Relaxed structures: CaNi3CuB

In CaNi3CuB, every Ni atom was replaced by Co or Pt. Each began in the structure of CaNi3CuB, and the atoms and the lattice relaxed within its symmetry.

CaNi3CuB (P6/mmm), relaxed in OFR2 (VASP):
{"group": "P6/mmm", "cell": {"a": 5.036, "c": 6.747}, "sites": [["B", "2d", "1/3", "2/3", 0.5], ["Ca", "1a", 0, 0, 0], ["Ca", "1b", 0, 0, 0.5], ["Cu", "2c", "1/3", "2/3", 0], ["Ni", "6i", 0, 0.5, 0.2964]]}

CaPt3CuB (P6/mmm), relaxed in r2SCAN (VASP):
{"group": "P6/mmm", "cell": {"a": 5.491, "c": 7.16}, "sites": [["B", "2d", "1/3", "2/3", 0.5], ["Ca", "1a", 0, 0, 0], ["Ca", "1b", 0, 0, 0.5], ["Cu", "2c", "1/3", "2/3", 0], ["Pt", "6i", 0, 0.5, 0.2907]]}

CaPt3CuB (P6/mmm), relaxed in OFR2 (VASP):
{"group": "P6/mmm", "cell": {"a": 5.461, "c": 7.138}, "sites": [["B", "2d", "1/3", "2/3", 0.5], ["Ca", "1a", 0, 0, 0], ["Ca", "1b", 0, 0, 0.5], ["Cu", "2c", "1/3", "2/3", 0], ["Pt", "6i", 0, 0.5, 0.2892]]}

CaPt3CuB (P6/mmm), held on the lattice of CaNi3CuB, relaxed in PBEsol (VASP):
{"group": "P6/mmm", "cell": {"a": 5.035, "c": 6.743}, "sites": [["B", "2d", "1/3", "2/3", 0.5], ["Ca", "1a", 0, 0, 0], ["Ca", "1b", 0, 0, 0.5], ["Cu", "2c", "1/3", "2/3", 0], ["Pt", "6i", 0, 0.5, 0.2823]]}

CaPt3CuB (P6/mmm), held on the lattice of CaNi3CuB, relaxed in r2SCAN (VASP):
{"group": "P6/mmm", "cell": {"a": 5.067, "c": 6.759}, "sites": [["B", "2d", "1/3", "2/3", 0.5], ["Ca", "1a", 0, 0, 0], ["Ca", "1b", 0, 0, 0.5], ["Cu", "2c", "1/3", "2/3", 0], ["Pt", "6i", 0, 0.5, 0.2825]]}
